Relaxed structures: P41212 SiO2(100) on F-43m GaP(110)

2 cells of SiO2(100) on 3 of GaP(110), with [001] along [1-1-2]; the film is strained by −2.9% and −5.0% in the plane and +0.5% along its normal. The learned potential PET-MAD placed the film on the substrate, for up to three pairs of terminations. DFT then relaxed up to 6 Å on each side of the interface, with the rest of the substrate held and the rest of the film rigid, and the same atoms of each slab alone.

The strained slab of P41212 SiO2(100) alone (64 O and 32 Si atoms), relaxed in r2SCAN+rVV10:
96
Lattice="3.8427 5.4344 0 -7.6854 5.4344 0 0 0 32" pbc="T T F"
O -1.582 2.525 6.878
O -5.415 5.228 6.876
O -4.079 7.726 7.149
O -0.231 5.01 7.154
O 1.074 2.896 7.462
O -2.764 5.617 7.46
Si -1.289 6.089 7.536
Si -5.137 8.803 7.537
Si -0.522 3.37 7.57
Si -4.362 6.085 7.569
O 2.933 4.812 8.012
O -0.907 7.533 8.014
O -0.736 3.57 9.218
O -4.579 6.288 9.217
Si 2.94 5.454 9.524
Si -0.904 8.172 9.525
O 1.853 6.615 9.698
O -1.992 9.332 9.7
O -3.317 3.375 9.886
O -7.159 6.091 9.883
Si -1.831 2.756 10.076
Si -5.673 5.473 10.075
O 2.567 4.175 10.446
O -1.276 6.892 10.446
O -1.423 2.869 11.639
O -5.266 5.588 11.638
Si 2.552 3.672 11.982
Si -1.291 6.39 11.982
O -0.22 5.204 12.178
O -4.063 7.921 12.178
O 1.125 3.03 12.372
O -2.718 5.747 12.372
Si -0.352 3.643 12.565
Si -4.194 6.36 12.565
O 2.935 4.915 12.932
O -0.908 7.632 12.932
O -0.802 3.477 14.101
O -4.645 6.195 14.101
Si 2.937 5.391 14.47
Si -0.905 8.108 14.47
O 1.866 6.576 14.667
O -1.977 9.293 14.667
O -3.32 3.316 14.86
O -7.163 6.033 14.86
Si -1.845 2.703 15.053
Si -5.688 5.42 15.053
O 2.554 4.149 15.421
O -1.289 6.866 15.421
O -1.395 2.867 16.59
O -5.238 5.585 16.59
Si 2.552 3.672 16.958
Si -1.291 6.39 16.958
O -0.22 5.204 17.154
O -4.063 7.921 17.154
O 1.125 3.03 17.349
O -2.718 5.747 17.349
Si -0.352 3.643 17.541
Si -4.194 6.36 17.541
O 2.935 4.915 17.909
O -0.908 7.632 17.909
O -0.802 3.477 19.077
O -4.645 6.195 19.077
Si 2.937 5.391 19.446
Si -0.905 8.108 19.446
O 1.866 6.576 19.644
O -1.977 9.293 19.644
O -3.32 3.316 19.836
O -7.163 6.033 19.836
Si -1.845 2.703 20.03
Si -5.688 5.42 20.03
O 2.554 4.149 20.397
O -1.289 6.866 20.397
O -1.376 2.873 21.567
O -5.218 5.59 21.567
Si 2.595 3.704 21.949
Si -1.248 6.421 21.949
O -0.174 5.222 22.121
O -4.017 7.939 22.121
O 1.163 3.032 22.336
O -2.68 5.749 22.336
Si -0.301 3.663 22.484
Si -4.144 6.381 22.484
O 3.009 4.975 22.848
O -0.834 7.692 22.848
O -0.923 3.46 23.992
O -4.766 6.178 23.992
Si -2.161 2.612 24.451
Si 2.72 5.151 24.49
Si -6.004 5.329 24.451
Si -1.123 7.869 24.49
O 1.732 6.497 24.557
O -2.11 9.214 24.557
O 0.333 0.539 24.903
O -3.51 3.256 24.903
O 2.255 3.901 25.222
O -1.587 6.618 25.222

The interface (30 Ga, 64 O, 30 P and 32 Si atoms), relaxed in r2SCAN+rVV10:
156
Lattice="3.8427 5.4344 0 -7.6854 5.4344 0 0 0 53.76" pbc="T T F"
P -0.006 1.202 7.28
P -3.849 6.637 7.28
P -0.006 6.637 7.28
Ga -1.927 2.338 7.88
Ga -5.77 7.773 7.88
Ga -1.927 7.773 7.88
Ga 0 0.001 9.329
Ga -3.843 5.435 9.329
Ga -0.001 5.435 9.329
P -5.766 4.078 9.415
P -1.923 4.078 9.415
P 1.919 4.078 9.415
P -0.001 1.336 11.307
Ga -1.92 2.704 11.344
P -3.843 6.77 11.307
P -0.001 6.77 11.307
Ga -5.763 8.138 11.344
Ga -1.92 8.138 11.344
Ga 0 0 13.243
P -5.764 4.076 13.243
P -1.921 4.076 13.243
P 1.921 4.076 13.243
Ga -3.843 5.434 13.243
Ga 0 5.434 13.243
P 0 1.359 15.164
Ga -1.921 2.717 15.164
Ga 1.921 2.717 15.164
P -3.843 6.793 15.164
P 0 6.793 15.164
Ga -1.921 8.152 15.164
Ga 0 0 17.085
P -5.764 4.076 17.085
P -1.921 4.076 17.085
P 1.921 4.076 17.085
Ga -3.843 5.434 17.085
Ga 0 5.434 17.085
P 0 1.359 19.007
Ga -1.921 2.717 19.007
Ga 1.921 2.717 19.007
P -3.843 6.793 19.007
P 0 6.793 19.007
Ga -1.921 8.152 19.007
Ga -0.049 5.399 20.847
P -1.946 4.039 20.924
P 1.93 4.107 20.872
Ga -3.826 5.446 20.946
P -5.753 4.069 21.038
Ga -7.658 5.451 20.98
Ga 1.934 2.739 22.749
P -0.033 6.727 22.73
Ga -1.972 2.655 22.838
P 0.014 1.395 22.921
P -3.814 6.819 22.921
Ga -1.885 8.176 23.072
Ga -0.262 5.14 24.443
Ga -3.693 5.138 24.542
P 1.962 4.187 24.563
P -1.998 3.661 24.92
Ga -0.142 0.386 25.074
P -5.803 4.368 25.183
O -0.946 6.493 25.527
O -5.504 8.429 25.693
Si -0.535 6.398 27.055
Si -4.763 8.477 27.14
O 0.984 5.884 27.177
O -3.241 7.918 27.173
Si 2.594 6.042 27.297
Si -1.899 8.858 27.306
O 3.058 4.534 27.71
O -0.646 7.905 27.654
O -1.529 5.381 27.846
O -5.725 7.574 28.044
O -1.01 1.488 28.634
O -5.767 4.41 28.593
Si -2.123 5.158 29.324
O -3.634 5.73 29.439
Si 1.689 2.391 29.614
O -2.227 3.584 29.703
Si -1.069 2.485 29.896
O 0.361 3.254 29.882
Si -5.093 5.158 29.87
O -1.073 5.897 30.302
O -6.109 6.357 30.256
O -4.744 8.599 30.253
O -1.181 1.784 31.343
O -4.904 4.393 31.273
Si -0.498 5.98 31.798
Si -4.341 8.697 31.798
O 0.977 5.366 31.994
O -2.866 8.084 31.994
O -0.368 7.54 32.189
O -4.211 10.257 32.189
Si 2.405 6.011 32.381
Si -1.438 8.728 32.381
O -1.542 5.205 32.749
O -5.385 7.922 32.749
O -1.432 1.056 33.917
O -5.275 3.773 33.917
Si -1.99 5.044 34.286
Si -5.832 7.761 34.286
O 0.379 2.942 34.484
O -3.464 5.659 34.484
O -2.119 3.484 34.676
O -5.962 6.201 34.676
Si -1.05 2.297 34.87
Si -4.893 5.015 34.87
O -0.946 5.82 35.237
O -4.789 8.537 35.237
O -1.055 1.818 36.406
O -4.897 4.536 36.406
Si -0.498 5.98 36.775
Si -4.341 8.697 36.775
O 0.977 5.366 36.971
O -2.866 8.084 36.971
O -0.368 7.54 37.165
O -4.211 10.257 37.165
Si 2.405 6.011 37.358
Si -1.438 8.728 37.358
O -1.542 5.205 37.725
O -5.385 7.922 37.725
O -1.432 1.056 38.894
O -5.275 3.773 38.894
Si -1.99 5.044 39.263
Si -5.832 7.761 39.263
O 0.379 2.942 39.46
O -3.464 5.659 39.46
O -2.119 3.484 39.653
O -5.962 6.201 39.653
Si -1.05 2.297 39.846
Si -4.893 5.015 39.846
O -0.946 5.82 40.214
O -4.789 8.537 40.214
O -1.016 1.826 41.395
O -4.859 4.544 41.395
Si -0.399 6.004 41.702
Si -4.241 8.722 41.702
O 1.046 5.329 41.858
O -2.797 8.046 41.858
O -0.277 7.557 42.097
O -4.12 10.274 42.097
Si 2.448 5.995 42.334
Si -1.394 8.712 42.334
O -1.415 5.25 42.735
O -5.258 7.967 42.735
Si -2.366 4.755 43.871
O 2.408 6.413 43.866
Si -6.209 7.473 43.871
O -1.435 9.13 43.866
O 0.257 2.918 44.272
O -3.585 5.635 44.272
O -2.224 3.35 44.491
O -6.067 6.067 44.491
Si -1.142 2.159 44.996
Si -4.984 4.876 44.996
O -1.051 1.847 46.472
O -4.893 4.564 46.472
